Relaxed structures from a DFT study of interstitial H at the coincidence interface of tetragonal MoSi2(110) with TiN(001)

They can include metastable forms and reference structures, such as a clean host or a free molecule. Learned potentials proposed many of the starting structures, and made any amorphous part.

A periodic cell (HMo36N48Si72Ti48), relaxed in r2SCAN with the first 42 atoms held:
205
Lattice="9.0347 0 0 -2.2909 11.755 0 0 0 22.8702" pbc="T T T"
N 0.234 2.967 19.016
N 0.354 5.9 19.038
N 3.402 5.889 19.049
N 6.381 5.885 19.012
N 0.542 8.801 19.038
N 3.549 8.817 19.012
N 6.528 8.812 19.049
N 0.661 11.735 19.016
Ti 1.741 4.432 19.087
Ti 7.868 4.49 19.138
Ti 1.939 7.335 19.089
Ti -1.043 7.367 19.089
Ti 2.062 10.212 19.138
Ti -0.845 10.27 19.087
N 3.169 2.986 19.243
N 6.285 2.974 19.232
Ti 4.832 4.366 19.161
Ti 5.098 10.336 19.161
N -2.274 11.716 19.243
N 3.646 11.728 19.232
Ti 4.453 1.367 19.298
Ti 7.768 1.58 19.298
Ti 4.965 7.351 19.362
Ti 1.593 1.473 19.489
Mo 2.753 3.388 21.63
Mo -1.858 11.313 21.63
Si 2.808 0.728 21.701
Si 0.378 2.219 21.701
Mo 7.155 3.436 21.716
Si 0.463 4.779 21.66
Si 2.681 6.054 21.713
Si 7.207 6.079 21.724
Si 2.723 8.623 21.724
Si 7.25 8.648 21.713
Si 0.433 9.923 21.66
Mo 2.775 11.266 21.716
Si 7.232 0.849 21.844
Si 4.989 2.098 21.844
Si 4.942 4.861 21.774
Si 4.988 9.841 21.774
Mo 0.448 7.351 21.876
Mo 4.965 7.351 21.97
Si 6.108 0.144 1.121
Si 1.584 0.163 1.062
Mo 3.842 1.46 1.095
Mo 8.385 1.488 1.095
Si 1.608 2.786 1.062
Si 6.12 2.805 1.121
Si -0.689 4.098 1.072
Si 3.818 4.074 1.071
Mo 1.58 5.363 1.128
Si -0.671 6.701 1.119
Si 1.574 8.003 1.118
Mo -0.678 9.341 1.129
Si 1.591 10.606 1.073
Si 6.118 10.629 1.071
Mo 6.105 5.365 1.158
Si 3.823 6.703 1.166
Si 6.114 8.002 1.164
Mo 3.833 9.34 1.159
Si 2.737 0.823 3.37
Si 7.264 0.834 3.37
Si 0.462 2.127 3.369
Si 4.97 2.117 3.37
Mo 2.723 3.425 3.367
Mo 7.247 3.424 3.374
Si 0.471 4.744 3.367
Si 4.984 4.747 3.371
Si 2.697 6.035 3.386
Si 7.223 6.043 3.383
Mo 0.455 7.354 3.392
Mo 4.972 7.354 3.403
Si 2.722 8.664 3.385
Si 7.246 8.672 3.386
Si 0.438 9.963 3.368
Si 4.96 9.96 3.372
Mo -1.814 11.281 3.367
Mo 2.696 11.282 3.375
Si 1.598 0.168 5.627
Si 6.115 0.162 5.62
Mo 3.855 1.478 5.634
Mo 8.386 1.473 5.632
Si 1.608 2.784 5.626
Si 6.125 2.79 5.618
Si -0.671 4.086 5.622
Si 3.836 4.076 5.624
Mo 6.112 5.39 5.634
Si -0.655 6.71 5.643
Si 1.573 8.001 5.647
Mo 3.838 9.32 5.64
Si 1.587 10.622 5.626
Si 6.113 10.632 5.626
Mo 1.592 5.39 5.651
Si 3.858 6.709 5.651
Si 6.093 8.001 5.653
Mo -0.676 9.321 5.652
Si 2.754 0.822 7.921
Si 7.276 0.841 7.88
Si 0.458 2.135 7.918
Si 4.97 2.112 7.88
Mo 2.72 3.409 7.908
Mo 7.259 3.407 7.862
Si 0.482 4.747 7.918
Si 4.98 4.759 7.862
Si 2.698 6.032 7.94
Si 7.246 6.053 7.887
Mo 0.461 7.358 7.914
Mo 4.978 7.354 7.9
Si 2.72 8.658 7.914
Si 7.261 8.679 7.944
Si 4.976 9.949 7.872
Si 0.44 9.965 7.921
Mo -1.8 11.302 7.913
Mo 2.698 11.296 7.874
Si 6.157 0.111 10.02
Si 6.091 2.849 10.014
Mo 6.119 5.387 9.99
Mo 3.858 9.321 10.025
Si -0.72 4.139 10.103
Si 3.865 4.072 10.087
Si 6.157 7.996 10.146
Si 1.657 10.573 10.117
Si 6.091 10.644 10.099
Si 1.555 0.246 10.168
Mo 3.933 1.448 10.212
Mo 8.31 1.512 10.207
Si 1.652 2.726 10.175
Mo 1.594 5.331 10.172
Si -0.644 6.717 10.221
Si 3.761 6.779 10.183
Si 1.545 8.008 10.235
Mo -0.66 9.394 10.19
H 5.208 6.185 11.243
Ti 0.61 11.684 12.443
Ti 0.274 3.009 12.477
Ti 0.051 0.017 12.62
N 4.52 1.418 12.592
N 7.694 1.525 12.591
Ti 3.134 2.927 12.623
Ti 6.347 3.066 12.641
Ti 3.556 11.622 12.631
N 1.786 4.494 12.734
Ti 3.503 8.703 12.723
Ti 6.514 8.854 12.689
N -0.9 10.2 12.71
N 1.593 1.466 12.833
N 7.842 4.444 12.811
Ti 3.349 5.836 12.795
Ti 0.342 5.898 12.842
Ti 6.42 5.969 12.771
Ti 0.533 8.792 12.84
N 2.07 10.243 12.814
N 5.131 10.318 12.817
N 4.763 4.362 12.857
N -1.091 7.341 12.852
N 1.957 7.347 12.855
N 4.965 7.355 12.911
N 2.99 0.002 14.834
N 6.01 0.019 14.83
N 9.024 0.007 14.826
Ti 1.593 1.466 14.809
Ti 4.597 1.468 14.804
Ti 7.615 1.468 14.797
N 0.186 2.932 14.83
N 3.184 2.927 14.838
N 6.202 2.915 14.835
Ti 1.774 4.386 14.905
Ti 4.797 4.37 14.878
Ti 7.781 4.377 14.873
N 0.357 5.876 14.871
N 3.371 5.862 14.87
N 6.377 5.862 14.866
Ti 4.965 7.35 14.886
Ti -1.081 7.35 14.916
Ti 1.96 7.358 14.921
N 0.524 8.82 14.869
N 3.542 8.831 14.851
N 6.546 8.835 14.851
Ti -0.901 10.299 14.891
Ti 2.138 10.32 14.864
Ti 5.116 10.309 14.852
Ti 3.011 0.044 17.015
Ti 6.008 0.027 17.027
Ti 9.026 0.022 17.008
N 1.589 1.469 17.008
N 4.599 1.474 17.048
N 7.616 1.466 17.046
Ti 0.173 2.897 17.014
Ti 3.186 2.916 17.017
Ti 6.208 2.912 17.029
N 1.783 4.401 17.012
N 7.805 4.396 17.027
Ti 0.359 5.869 16.966
Ti 3.412 5.888 17.012
Ti 6.362 5.886 17.006
N 1.955 7.343 17.022
N -1.067 7.357 17.019
N 4.962 7.352 17.033
Ti 0.528 8.829 16.962
Ti 3.565 8.816 17.009
Ti 6.509 8.809 17.02
N -0.896 10.296 17.005
N 2.12 10.3 17.023
N 5.135 10.312 17.042
N 4.791 4.386 17.051

A periodic cell (HMo36N48Si72Ti48), relaxed in r2SCAN with the first 42 atoms held:
205
Lattice="9.0347 0 0 -2.2909 11.755 0 0 0 22.8702" pbc="T T T"
N 0.234 2.967 19.016
N 0.354 5.9 19.038
N 3.402 5.889 19.049
N 6.381 5.885 19.012
N 0.542 8.801 19.038
N 3.549 8.817 19.012
N 6.528 8.812 19.049
N 0.661 11.735 19.016
Ti 1.741 4.432 19.087
Ti 7.868 4.49 19.138
Ti 1.939 7.335 19.089
Ti -1.043 7.367 19.089
Ti 2.062 10.212 19.138
Ti -0.845 10.27 19.087
N 3.169 2.986 19.243
N 6.285 2.974 19.232
Ti 4.832 4.366 19.161
Ti 5.098 10.336 19.161
N -2.274 11.716 19.243
N 3.646 11.728 19.232
Ti 4.453 1.367 19.298
Ti 7.768 1.58 19.298
Ti 4.965 7.351 19.362
Ti 1.593 1.473 19.489
Mo 2.753 3.388 21.63
Mo -1.858 11.313 21.63
Si 2.808 0.728 21.701
Si 0.378 2.219 21.701
Mo 7.155 3.436 21.716
Si 0.463 4.779 21.66
Si 2.681 6.054 21.713
Si 7.207 6.079 21.724
Si 2.723 8.623 21.724
Si 7.25 8.648 21.713
Si 0.433 9.923 21.66
Mo 2.775 11.266 21.716
Si 7.232 0.849 21.844
Si 4.989 2.098 21.844
Si 4.942 4.861 21.774
Si 4.988 9.841 21.774
Mo 0.448 7.351 21.876
Mo 4.965 7.351 21.97
Si 1.58 0.177 1.061
Si 6.103 0.158 1.12
Mo 3.837 1.473 1.092
Mo 8.38 1.502 1.091
Si 1.603 2.798 1.06
Si 6.114 2.818 1.118
Si -0.693 4.11 1.071
Si 3.813 4.087 1.07
Mo 1.576 5.376 1.125
Si -0.676 6.715 1.117
Si 1.569 8.017 1.115
Mo -0.682 9.354 1.124
Si 1.586 10.619 1.072
Si 6.114 10.643 1.069
Mo 6.101 5.377 1.154
Si 3.817 6.716 1.164
Si 6.11 8.016 1.161
Mo 3.828 9.354 1.154
Si 2.728 0.848 3.368
Si 7.255 0.858 3.368
Si 4.961 2.141 3.367
Si 0.454 2.152 3.366
Mo 2.713 3.448 3.361
Mo 7.239 3.446 3.368
Si 0.462 4.768 3.363
Si 4.974 4.771 3.365
Si 2.689 6.06 3.379
Si 7.214 6.068 3.376
Mo 0.447 7.379 3.383
Mo 4.964 7.38 3.395
Si 2.714 8.69 3.38
Si 7.238 8.697 3.382
Si 0.43 9.988 3.365
Si 4.952 9.985 3.368
Mo -1.822 11.306 3.361
Mo 2.687 11.307 3.369
Si 1.585 0.204 5.623
Si 6.103 0.197 5.615
Mo 3.843 1.515 5.63
Mo 8.374 1.508 5.627
Si 1.595 2.821 5.628
Si 6.111 2.825 5.613
Si -0.685 4.121 5.611
Si 3.82 4.113 5.615
Mo 1.579 5.425 5.638
Mo 6.1 5.425 5.619
Si -0.666 6.75 5.63
Si 3.843 6.744 5.644
Si 1.563 8.039 5.638
Si 6.083 8.04 5.645
Mo -0.69 9.361 5.643
Mo 3.825 9.358 5.628
Si 1.574 10.658 5.622
Si 6.101 10.667 5.622
Si 4.948 4.8 7.838
Si 2.738 0.868 7.92
Si 7.257 0.89 7.871
Si 0.44 2.181 7.917
Si 4.95 2.158 7.88
Mo 2.706 3.454 7.907
Mo 7.238 3.456 7.853
Si 0.47 4.799 7.891
Si 2.69 6.09 7.943
Si 7.236 6.11 7.853
Mo 0.447 7.417 7.89
Mo 4.96 7.412 7.872
Si 2.706 8.705 7.905
Si 0.42 10.01 7.917
Si 4.958 9.996 7.863
Mo -1.815 11.346 7.911
Mo 2.68 11.339 7.866
Si 7.239 8.724 7.956
Mo 6.11 5.465 9.927
Si 6.136 0.155 10.011
Si 6.061 2.905 10.004
Mo 3.836 9.378 10.015
Si -0.706 4.198 10.056
Si 3.848 4.16 10.13
Mo 1.547 5.407 10.119
Si 1.636 10.616 10.106
Si 6.07 10.681 10.081
Si 1.538 0.303 10.166
Mo 3.92 1.486 10.207
Mo 8.278 1.57 10.203
Si 1.648 2.791 10.179
Si -0.652 6.792 10.184
Si 3.82 6.81 10.202
Si 1.559 8.04 10.213
Si 6.102 8.007 10.188
Mo -0.686 9.452 10.218
H 6.691 4.705 11.326
Ti 0.62 11.686 12.45
Ti 0.25 2.999 12.455
Ti 0.058 0.003 12.592
N 4.551 1.425 12.623
N 7.684 1.486 12.602
Ti 3.138 2.93 12.624
Ti 3.578 11.605 12.63
Ti 3.394 5.811 12.691
Ti 3.502 8.686 12.72
Ti 6.525 8.82 12.715
N -0.892 10.174 12.681
N 1.584 1.465 12.84
Ti 6.273 2.91 12.811
N 1.776 4.451 12.806
Ti 0.363 5.879 12.837
Ti 6.387 5.908 12.757
N -1.096 7.297 12.843
N 1.964 7.318 12.843
Ti 0.551 8.78 12.827
N 2.074 10.233 12.808
N 5.141 10.296 12.817
N 4.789 4.338 12.871
N 7.843 4.381 12.898
N 4.964 7.311 12.881
Ti 4.579 1.434 14.839
Ti 7.626 1.432 14.84
Ti 1.591 1.462 14.81
N 3.544 8.81 14.844
N 6.549 8.816 14.844
N 0.696 11.741 14.829
N 6.74 11.744 14.826
N 3.721 11.754 14.844
N 0.187 2.913 14.864
N 3.188 2.911 14.851
N 6.201 2.899 14.874
Ti 1.78 4.38 14.907
Ti 4.777 4.364 14.893
Ti 7.805 4.377 14.893
N 3.372 5.848 14.861
N 6.375 5.847 14.867
N 0.36 5.864 14.871
Ti -1.083 7.327 14.905
Ti 1.964 7.329 14.911
Ti 4.963 7.331 14.871
N 0.527 8.804 14.859
Ti -0.893 10.294 14.883
Ti 2.148 10.301 14.861
Ti 5.117 10.287 14.852
Ti 3.005 0.03 17.014
Ti 6.007 0.011 17.036
Ti 9.027 0.009 17.015
N 1.59 1.46 17.015
Ti 0.173 2.885 17.027
Ti 3.186 2.913 17.038
Ti 6.211 2.906 17.01
N 1.786 4.394 17.022
N 7.806 4.389 17.041
Ti 0.365 5.866 16.968
Ti 3.414 5.887 17.026
Ti 6.359 5.879 17.009
N 1.958 7.338 17.018
N 4.963 7.343 17.025
N -1.064 7.351 17.017
Ti 0.533 8.824 16.96
Ti 3.565 8.805 17.005
Ti 6.515 8.805 17.013
N -0.894 10.287 16.999
N 2.121 10.291 17.021
N 5.136 10.3 17.042
N 4.599 1.463 17.058
N 7.617 1.454 17.06
N 4.789 4.38 17.06

A periodic cell (HMo36N48Si72Ti48), relaxed in r2SCAN with the first 42 atoms held:
205
Lattice="9.0347 0 0 -2.2909 11.755 0 0 0 22.8702" pbc="T T T"
N 0.234 2.967 19.016
N 0.354 5.9 19.038
N 3.402 5.889 19.049
N 6.381 5.885 19.012
N 0.542 8.801 19.038
N 3.549 8.817 19.012
N 6.528 8.812 19.049
N 0.661 11.735 19.016
Ti 1.741 4.432 19.087
Ti 7.868 4.49 19.138
Ti 1.939 7.335 19.089
Ti -1.043 7.367 19.089
Ti 2.062 10.212 19.138
Ti -0.845 10.27 19.087
N 3.169 2.986 19.243
N 6.285 2.974 19.232
Ti 4.832 4.366 19.161
Ti 5.098 10.336 19.161
N -2.274 11.716 19.243
N 3.646 11.728 19.232
Ti 4.453 1.367 19.298
Ti 7.768 1.58 19.298
Ti 4.965 7.351 19.362
Ti 1.593 1.473 19.489
Mo 2.753 3.388 21.63
Mo -1.858 11.313 21.63
Si 2.808 0.728 21.701
Si 0.378 2.219 21.701
Mo 7.155 3.436 21.716
Si 0.463 4.779 21.66
Si 2.681 6.054 21.713
Si 7.207 6.079 21.724
Si 2.723 8.623 21.724
Si 7.25 8.648 21.713
Si 0.433 9.923 21.66
Mo 2.775 11.266 21.716
Si 7.232 0.849 21.844
Si 4.989 2.098 21.844
Si 4.942 4.861 21.774
Si 4.988 9.841 21.774
Mo 0.448 7.351 21.876
Mo 4.965 7.351 21.97
Si 1.595 0.143 1.061
Si 6.119 0.124 1.118
Mo 3.853 1.439 1.091
Mo 8.396 1.468 1.091
Si 1.618 2.764 1.059
Si 6.129 2.784 1.119
Si -0.679 4.078 1.07
Si 3.828 4.053 1.068
Mo 1.59 5.342 1.121
Si -0.662 6.68 1.115
Si 1.585 7.983 1.115
Mo -0.668 9.32 1.124
Si 1.601 10.586 1.07
Si 6.128 10.61 1.07
Mo 6.114 5.344 1.152
Si 3.832 6.681 1.161
Si 6.125 7.982 1.16
Mo 3.843 9.321 1.155
Si 2.755 0.785 3.367
Si 7.283 0.795 3.367
Si 0.481 2.088 3.365
Si 4.988 2.078 3.366
Mo 2.741 3.384 3.357
Mo 7.265 3.385 3.366
Si 0.489 4.704 3.363
Si 5 4.707 3.363
Si 2.716 5.995 3.378
Si 7.24 6.003 3.374
Mo 0.473 7.314 3.38
Mo 4.99 7.314 3.392
Si 2.742 8.626 3.378
Si 7.264 8.633 3.377
Si 0.457 9.925 3.361
Si 4.98 9.923 3.365
Mo -1.796 11.244 3.361
Mo 2.716 11.245 3.368
Si 1.625 0.11 5.631
Si 6.144 0.107 5.617
Mo 3.88 1.425 5.628
Mo 8.412 1.417 5.625
Si 1.634 2.727 5.62
Si 6.149 2.732 5.61
Si -0.646 4.027 5.614
Si 3.861 4.019 5.616
Mo 1.622 5.325 5.634
Mo 6.136 5.33 5.621
Si 3.883 6.649 5.639
Si -0.628 6.65 5.626
Si 1.601 7.941 5.628
Si 6.119 7.946 5.638
Mo -0.648 9.264 5.631
Mo 3.869 9.265 5.625
Si 1.615 10.57 5.612
Si 6.141 10.574 5.625
Si 2.784 0.748 7.93
Si 7.313 0.769 7.877
Si 4.999 2.039 7.874
Si 0.489 2.059 7.915
Mo 2.748 3.343 7.907
Mo 7.287 3.34 7.854
Si 0.518 4.67 7.899
Si 5.01 4.684 7.852
Si 2.742 5.962 7.945
Si 7.266 5.969 7.874
Mo 0.508 7.256 7.873
Mo 5.017 7.281 7.875
Si 2.779 8.602 7.864
Si 7.289 8.59 7.913
Si 0.486 9.894 7.88
Si 5.022 9.884 7.888
Mo -1.773 11.231 7.909
Mo 2.738 11.228 7.86
Si 6.212 0.028 10.013
Si 6.127 2.76 10.007
Mo 6.14 5.286 9.986
Mo -0.551 9.212 10.04
Mo 3.899 9.248 10.023
Si -0.695 4.043 10.076
Si 3.897 4.006 10.082
Si -0.634 6.562 10.137
Si 1.719 7.885 10.052
Si 1.686 10.494 10.105
Si 1.589 0.104 10.195
Mo 3.97 1.383 10.219
Mo 8.345 1.446 10.188
Si 1.682 2.618 10.161
Mo 1.62 5.254 10.205
Si 3.912 6.66 10.202
Si 6.189 7.825 10.166
Si 6.183 10.531 10.18
H 0.303 8.181 11.164
Ti 0.277 3.031 12.416
Ti 6.493 8.939 12.448
Ti 0.607 11.711 12.468
N 4.51 1.438 12.593
N 7.684 1.551 12.601
Ti 3.116 2.946 12.579
Ti 6.355 3.096 12.648
Ti 3.546 11.654 12.617
Ti 0.024 0.051 12.717
N 1.769 4.532 12.676
Ti 3.367 5.862 12.735
Ti 6.412 6.05 12.709
N 1.581 1.501 12.847
N 4.768 4.413 12.804
N 7.84 4.478 12.798
Ti 0.335 5.941 12.832
N 1.941 7.402 12.849
Ti 3.478 8.748 12.755
N 2.055 10.283 12.819
N -1.118 7.407 12.862
N 4.956 7.392 12.877
Ti 0.475 8.874 12.903
N -0.93 10.293 12.908
N 5.114 10.362 12.873
N 6.004 0.046 14.842
Ti 1.597 1.503 14.821
Ti 4.589 1.502 14.803
Ti 7.603 1.5 14.814
N 6.197 2.95 14.825
N 0.182 2.964 14.839
N 3.183 2.959 14.82
Ti 4.801 4.412 14.845
Ti 7.778 4.409 14.85
N 3.366 5.888 14.843
N 6.37 5.892 14.842
N 2.988 0.036 14.857
N 9.01 0.043 14.867
Ti 1.774 4.409 14.889
N 0.347 5.907 14.857
Ti -1.114 7.382 14.916
Ti 1.955 7.371 14.914
Ti 4.958 7.382 14.865
N 0.514 8.843 14.907
N 3.531 8.852 14.856
N 6.531 8.859 14.894
Ti -0.919 10.322 14.92
Ti 2.132 10.349 14.887
Ti 5.117 10.316 14.858
Ti 6.006 0.045 17.047
Ti 9.022 0.038 17.018
Ti 3.014 0.065 17.023
N 1.589 1.488 17.015
N 4.598 1.491 17.044
Ti 0.168 2.912 17.016
Ti 3.188 2.936 17.012
Ti 6.205 2.933 17.012
N 1.781 4.416 17
N 4.786 4.401 17.039
N 7.802 4.412 17.019
Ti 0.356 5.88 16.956
Ti 3.409 5.9 17.006
Ti 6.358 5.902 17.006
N -1.074 7.366 17.021
N 1.951 7.352 17.019
N 4.96 7.36 17.025
Ti 0.52 8.835 16.97
Ti 3.557 8.823 17.006
Ti 6.498 8.816 17.045
N -0.905 10.31 17.04
N 2.119 10.315 17.035
N 7.612 1.484 17.053
N 5.128 10.322 17.055

A periodic cell (HMo36N48Si72Ti48), relaxed in r2SCAN with the first 42 atoms held:
205
Lattice="9.0347 0 0 -2.2909 11.755 0 0 0 22.8702" pbc="T T T"
N 0.234 2.967 19.016
N 0.354 5.9 19.038
N 3.402 5.889 19.049
N 6.381 5.885 19.012
N 0.542 8.801 19.038
N 3.549 8.817 19.012
N 6.528 8.812 19.049
N 0.661 11.735 19.016
Ti 1.741 4.432 19.087
Ti 7.868 4.49 19.138
Ti 1.939 7.335 19.089
Ti -1.043 7.367 19.089
Ti 2.062 10.212 19.138
Ti -0.845 10.27 19.087
N 3.169 2.986 19.243
N 6.285 2.974 19.232
Ti 4.832 4.366 19.161
Ti 5.098 10.336 19.161
N -2.274 11.716 19.243
N 3.646 11.728 19.232
Ti 4.453 1.367 19.298
Ti 7.768 1.58 19.298
Ti 4.965 7.351 19.362
Ti 1.593 1.473 19.489
Mo 2.753 3.388 21.63
Mo -1.858 11.313 21.63
Si 2.808 0.728 21.701
Si 0.378 2.219 21.701
Mo 7.155 3.436 21.716
Si 0.463 4.779 21.66
Si 2.681 6.054 21.713
Si 7.207 6.079 21.724
Si 2.723 8.623 21.724
Si 7.25 8.648 21.713
Si 0.433 9.923 21.66
Mo 2.775 11.266 21.716
Si 7.232 0.849 21.844
Si 4.989 2.098 21.844
Si 4.942 4.861 21.774
Si 4.988 9.841 21.774
Mo 0.448 7.351 21.876
Mo 4.965 7.351 21.97
Si 1.567 0.184 1.059
Si 6.09 0.165 1.119
Mo 3.824 1.481 1.09
Mo 8.367 1.51 1.091
Si 1.59 2.806 1.062
Si 6.1 2.825 1.118
Si -0.707 4.117 1.07
Si 3.801 4.094 1.071
Mo 1.562 5.383 1.123
Si -0.69 6.721 1.115
Si 1.556 8.025 1.115
Mo -0.696 9.362 1.12
Si 1.573 10.626 1.071
Si 6.101 10.651 1.068
Mo 6.086 5.383 1.154
Si 3.804 6.723 1.16
Si 6.097 8.024 1.161
Mo 3.814 9.361 1.151
Si 2.702 0.863 3.365
Si 7.229 0.872 3.366
Si 0.428 2.165 3.366
Si 4.935 2.156 3.367
Mo 2.688 3.461 3.36
Mo 7.21 3.46 3.365
Si 0.434 4.781 3.358
Si 4.947 4.783 3.367
Si 2.664 6.074 3.374
Si 7.185 6.08 3.378
Mo 0.419 7.392 3.379
Mo 4.938 7.393 3.39
Si 2.688 8.703 3.375
Si 7.212 8.711 3.378
Si 0.403 10.002 3.363
Si 4.927 9.999 3.364
Mo -1.848 11.322 3.356
Mo 2.662 11.321 3.366
Si 1.548 0.226 5.621
Si 6.067 0.22 5.611
Mo 3.803 1.536 5.626
Mo 8.336 1.527 5.626
Si 1.555 2.842 5.627
Si 6.07 2.845 5.618
Si -0.73 4.136 5.604
Si 3.784 4.135 5.626
Mo 1.539 5.444 5.623
Mo 6.057 5.443 5.625
Si -0.715 6.766 5.628
Si 3.81 6.763 5.635
Si 1.519 8.059 5.628
Si 6.046 8.059 5.64
Mo -0.731 9.385 5.633
Mo 3.791 9.377 5.621
Si 1.536 10.68 5.616
Si 6.065 10.688 5.617
Si 0.373 4.811 7.837
Si 2.691 0.9 7.916
Si 7.215 0.916 7.876
Si 0.394 2.207 7.932
Si 4.899 2.185 7.878
Mo 2.653 3.488 7.91
Mo 7.181 3.478 7.854
Si 4.907 4.827 7.889
Si 2.644 6.125 7.889
Si 7.158 6.117 7.896
Mo 4.919 7.432 7.872
Mo 0.381 7.451 7.864
Si 2.657 8.738 7.879
Si 7.189 8.747 7.948
Si 0.37 10.04 7.901
Si 4.915 10.024 7.856
Mo -1.859 11.37 7.91
Mo 2.637 11.367 7.857
Si 6.087 0.191 10.008
Si 6.009 2.924 10.011
Mo 1.469 5.5 9.99
Mo 6.027 5.45 10.03
Mo 3.787 9.415 9.992
Si -0.778 4.229 10.106
Si 3.757 6.889 10.136
Si 1.485 8.105 10.135
Si 1.585 10.649 10.077
Si 6.023 10.704 10.081
Si 1.502 0.348 10.16
Mo 3.872 1.504 10.188
Mo 8.247 1.577 10.228
Si 1.586 2.87 10.207
Si 3.747 4.162 10.182
Si -0.747 6.808 10.164
Si 6.049 8.034 10.188
Mo -0.737 9.476 10.215
H 1.763 6.176 11.508
Ti 3.438 5.756 12.422
Ti 0.622 11.672 12.413
Ti 0.29 2.98 12.51
N 4.542 1.396 12.605
N 7.712 1.507 12.597
Ti 6.388 3.049 12.612
Ti -2.216 11.75 12.571
Ti 3.168 2.89 12.729
Ti 3.53 8.656 12.717
Ti 6.561 8.838 12.726
N -0.872 10.17 12.667
Ti 3.578 11.609 12.652
N 7.885 4.42 12.801
Ti 0.434 5.832 12.821
Ti 6.45 5.95 12.75
N -1.04 7.299 12.837
Ti 0.56 8.761 12.825
N 2.095 10.228 12.801
N 5.163 10.287 12.804
N 1.612 1.437 12.852
N 4.817 4.343 12.878
N 2.03 7.331 12.912
N 4.973 7.303 12.877
N 1.836 4.378 12.964
Ti 1.594 1.435 14.827
Ti 4.623 1.442 14.825
Ti 7.633 1.445 14.801
N 0.199 2.906 14.85
N 6.223 2.903 14.84
N 3.565 8.81 14.847
N 6.568 8.811 14.84
Ti 5.136 10.29 14.845
N -2.285 11.74 14.821
N 0.716 11.734 14.844
N 3.738 11.751 14.827
N 3.215 2.898 14.88
Ti 1.812 4.372 14.922
Ti 4.816 4.384 14.862
Ti 7.812 4.366 14.878
N 3.406 5.842 14.9
N 6.404 5.848 14.853
N 0.382 5.856 14.883
Ti -1.051 7.324 14.902
Ti 2.002 7.312 14.924
Ti 4.979 7.319 14.868
N 0.549 8.795 14.856
Ti -0.88 10.286 14.889
Ti 2.156 10.294 14.852
Ti -0.001 0.009 17.017
Ti 3.021 0.033 17.016
Ti 6.018 0.013 17.011
N 1.598 1.457 17.019
N 7.625 1.455 17.043
Ti 0.173 2.882 17.023
Ti 3.201 2.906 17.028
Ti 6.217 2.902 17.048
N 1.8 4.393 17.044
N 7.813 4.386 17.031
Ti 0.375 5.864 16.976
Ti 3.435 5.884 17.046
Ti 6.378 5.878 17.004
N -1.053 7.348 17.013
N 1.971 7.335 17.024
N 4.972 7.34 17.026
Ti 0.539 8.82 16.956
Ti 3.576 8.801 17.007
Ti 6.524 8.798 17.006
N -0.884 10.285 16.998
N 2.13 10.288 17.021
N 5.146 10.3 17.04
N 4.612 1.462 17.056
N 4.805 4.379 17.058
